Relaxed structures: Fr2Pd3Te4

Films of Fr2Pd3Te4 with (110) faces were cut to different thicknesses. Each has the bulk's composition, and bare surfaces. Indices refer to the conventional cell of the ordered crystal (Fmmm). The in-plane lattice was held at the bulk's, and all atoms relaxed.

Fr2Pd3Te4 (Fmmm), relaxed in PBEsol:
{"group": "Fmmm", "cell": {"a": 6.897, "b": 11.883, "c": 14.641}, "sites": [["Fr", "8i", 0, 0, 0.3545], ["Pd", "4a", 0, 0, 0], ["Pd", "8e", 0.25, 0.25, 0], ["Te", "16m", 0, 0.1673, 0.1164]]}

The (110) surface of Fr2Pd3Te4 (Fmmm), 6.0 Å film, relaxed in r2SCAN:
18
Lattice="15.1638 0 0 0 6.9613 0 0 0 17.9793" pbc="T T F"
Fr 2.859 0.89 6.774
Fr 12.305 0.89 6.774
Pd 0 4.371 6.811
Te 6.195 4.372 7.463
Te 8.969 4.372 7.463
Te 1.979 4.372 8.354
Te 13.185 4.372 8.354
Pd 7.582 2.562 8.762
Pd 7.582 6.181 8.764
Pd 0 2.701 9.217
Pd 0 6.043 9.216
Te 5.603 0.891 9.625
Te 9.561 0.891 9.625
Te 1.387 0.891 10.516
Te 13.777 0.891 10.516
Pd 7.582 0.892 11.168
Fr 4.723 4.373 11.205
Fr 10.441 4.373 11.205

The (110) surface of Fr2Pd3Te4 (Fmmm), 6.0 Å film, relaxed in PBEsol:
18
Lattice="14.6411 0 0 0 6.8699 0 0 0 17.9793" pbc="T T F"
Fr 2.79 0.878 6.749
Fr 11.851 0.878 6.749
Pd 0 4.317 6.761
Te 5.903 4.314 7.59
Te 8.738 4.314 7.59
Te 1.972 4.315 8.296
Te 12.669 4.315 8.296
Pd 7.321 2.528 8.835
Pd 7.321 6.1 8.834
Pd 0 2.666 9.145
Pd 0 5.964 9.145
Te 5.349 0.879 9.684
Te 9.292 0.879 9.684
Te 1.417 0.88 10.389
Te 13.224 0.88 10.389
Pd 7.321 0.877 11.218
Fr 4.531 4.316 11.231
Fr 10.11 4.316 11.231

The (110) surface of Fr2Pd3Te4 (Fmmm), 8.9 Å film, relaxed in r2SCAN:
27
Lattice="15.1638 0 0 0 6.9613 0 0 0 20.962" pbc="T T F"
Te 6.193 3.547 6.173
Te 8.971 3.547 6.173
Pd 7.582 1.76 7.506
Pd 7.582 5.331 7.485
Fr 2.303 1.686 7.56
Fr 12.861 1.686 7.56
Pd 0 5.2 7.945
Te 5.849 0.054 8.487
Te 9.314 0.054 8.487
Te 1.904 5.243 9.586
Te 13.259 5.243 9.586
Pd 0 0.028 10.481
Pd 7.582 0.028 10.481
Pd 0 3.509 10.481
Fr 5.451 3.509 10.481
Fr 9.713 3.509 10.481
Te 1.904 1.774 11.376
Te 13.259 1.774 11.376
Te 5.849 0.002 12.475
Te 9.314 0.002 12.475
Pd 0 1.818 13.017
Fr 2.303 5.331 13.402
Fr 12.861 5.331 13.402
Pd 7.582 1.686 13.477
Pd 7.582 5.258 13.456
Te 6.193 3.471 14.789
Te 8.971 3.471 14.789

The (110) surface of Fr2Pd3Te4 (Fmmm), 8.9 Å film, relaxed in PBEsol:
27
Lattice="14.6411 0 0 0 6.8699 0 0 0 20.962" pbc="T T F"
Te 5.937 3.493 6.21
Te 8.704 3.493 6.21
Pd 7.321 1.738 7.549
Pd 7.321 5.252 7.522
Fr 2.215 1.674 7.586
Fr 12.427 1.674 7.586
Pd 0 5.135 8.036
Te 5.598 0.044 8.516
Te 9.043 0.044 8.516
Te 1.916 5.182 9.635
Te 12.725 5.182 9.635
Pd 0 0.028 10.481
Pd 7.321 0.028 10.481
Pd 0 3.463 10.481
Fr 5.284 3.463 10.481
Fr 9.357 3.463 10.481
Te 1.916 1.743 11.327
Te 12.725 1.743 11.327
Te 5.598 0.012 12.446
Te 9.043 0.012 12.446
Pd 0 1.79 12.926
Pd 7.321 1.673 13.44
Pd 7.321 5.187 13.412
Fr 2.215 5.251 13.376
Fr 12.427 5.251 13.376
Te 5.937 3.432 14.752
Te 8.704 3.432 14.752

The (110) surface of Fr2Pd3Te4 (Fmmm), 11.9 Å film, relaxed in r2SCAN:
36
Lattice="15.1638 0 0 0 6.9613 0 0 0 23.9447" pbc="T T F"
Te 6.21 3.727 6.472
Te 8.954 3.727 6.472
Fr 2.43 1.493 7.258
Fr 12.734 1.493 7.258
Pd 0 5.009 7.571
Pd 7.582 1.936 7.843
Pd 7.582 5.51 7.823
Te 5.869 0.229 8.842
Te 9.295 0.229 8.842
Te 1.954 5.024 9.161
Te 13.21 5.024 9.161
Pd 0 3.309 10.025
Pd 0 6.753 10.023
Fr 5.411 3.669 10.794
Fr 9.753 3.669 10.794
Pd 7.582 0.231 10.866
Te 1.686 1.558 11.06
Te 13.478 1.558 11.06
Te 5.896 0.253 12.884
Te 9.268 0.253 12.884
Pd 0 1.579 13.079
Fr 2.171 5.103 13.151
Fr 12.993 5.103 13.151
Pd 7.582 2.019 13.921
Pd 7.582 5.463 13.92
Te 5.628 3.748 14.784
Te 9.536 3.748 14.784
Te 1.713 1.582 15.103
Te 13.451 1.582 15.103
Pd 0 3.262 16.121
Pd 0 6.836 16.102
Pd 7.582 3.763 16.374
Fr 5.152 0.317 16.686
Fr 10.012 0.317 16.686
Te 1.372 5.045 17.472
Te 13.792 5.045 17.472

The (110) surface of Fr2Pd3Te4 (Fmmm), 11.9 Å film, relaxed in PBEsol:
36
Lattice="14.6411 0 0 0 6.8699 0 0 0 23.9447" pbc="T T F"
Te 5.94 3.672 6.65
Te 8.701 3.672 6.65
Fr 2.341 1.487 7.26
Fr 12.3 1.487 7.26
Pd 0 4.958 7.589
Pd 7.321 1.913 7.999
Pd 7.321 5.427 7.975
Te 5.604 0.215 8.972
Te 9.037 0.215 8.972
Te 1.958 4.969 9.149
Te 12.683 4.969 9.149
Pd 0 3.288 9.994
Pd 0 6.662 9.986
Fr 5.24 3.606 10.865
Fr 9.401 3.606 10.865
Pd 7.321 0.221 10.958
Te 1.678 1.542 10.992
Te 12.963 1.542 10.992
Te 5.642 0.245 12.952
Te 8.999 0.245 12.952
Pd 0 1.566 12.987
Fr 2.08 5.051 13.08
Fr 12.561 5.051 13.08
Pd 7.321 1.995 13.958
Pd 7.321 5.368 13.95
Te 5.363 3.688 14.795
Te 9.278 3.688 14.795
Te 1.717 1.571 14.972
Te 12.924 1.571 14.972
Pd 0 6.744 15.945
Pd 0 3.23 15.969
Pd 7.321 3.699 16.356
Fr 4.979 0.3 16.685
Fr 9.662 0.3 16.685
Te 1.38 4.985 17.294
Te 13.261 4.985 17.294
